Relaxed structures: R3m NiS(02-21) on F-43m InSb(110)

2 cells of NiS(02-21) on 2 of InSb(110), with [01-1-4] along [001]; the film is strained by −2.5% and −5.0% in the plane and +4.1% along its normal. The learned potential PET-MAD placed the film on the substrate, for up to three pairs of terminations. DFT then relaxed up to 6 Å on each side of the interface, with the rest of the substrate held and the rest of the film rigid, and the same atoms of each slab alone.

The strained slab of R3m NiS(02-21) alone (30 Ni and 30 S atoms), relaxed in r2SCAN+rVV10:
60
Lattice="0 6.5275 0 -9.2313 0 0 0 0 25.6" pbc="T T F"
S -8.26 3.162 6.88
S -8.524 6.426 6.88
Ni -6.832 1.619 7.524
S -4.768 2.558 7.523
Ni -0.721 4.883 7.524
S -2.784 5.822 7.523
Ni -2.917 1.468 8.098
Ni -0.073 1.594 8.069
Ni -4.635 4.731 8.098
Ni -7.48 4.858 8.069
S -1.51 3.135 8.553
S -6.042 6.399 8.553
Ni -6.011 3.072 9.276
Ni -1.541 6.336 9.276
S -9.155 0.937 10.208
S -7.629 4.2 10.207
S -3.046 1.011 10.254
S -4.506 4.275 10.255
Ni -0.252 3.129 10.557
Ni -2.687 3.165 10.597
Ni -7.301 6.392 10.557
Ni -4.866 6.429 10.597
S -6.103 1.648 11.078
S -1.451 4.912 11.079
Ni -1.468 1.464 11.881
Ni -6.084 4.727 11.88
S -9.15 2.749 12.801
S -3.019 2.745 12.8
S -7.635 6.009 12.8
S -4.534 6.013 12.801
Ni -7.303 1.671 13.156
Ni -4.862 1.673 13.157
Ni -2.688 4.935 13.156
Ni -0.246 4.937 13.157
S -1.468 0.133 13.719
S -6.084 3.397 13.719
Ni -1.467 3.243 14.415
Ni -6.083 6.507 14.415
S -7.627 1.24 15.38
S -4.542 1.242 15.38
S -9.158 4.506 15.38
S -3.011 4.504 15.38
Ni -2.716 0.143 15.776
Ni -0.221 0.143 15.778
Ni -7.332 3.406 15.776
Ni -4.837 3.407 15.778
S -1.469 1.862 16.156
S -6.084 5.126 16.156
Ni -6.084 1.766 17.107
Ni -1.468 5.03 17.107
Ni -2.684 1.96 18.003
Ni -0.254 1.959 18.006
S -7.65 3.031 18.034
S -4.519 3.03 18.035
Ni -7.3 5.224 18.003
Ni -4.87 5.223 18.006
S -9.134 6.294 18.035
S -3.034 6.294 18.034
S -6.086 0.278 18.714
S -1.47 3.542 18.714
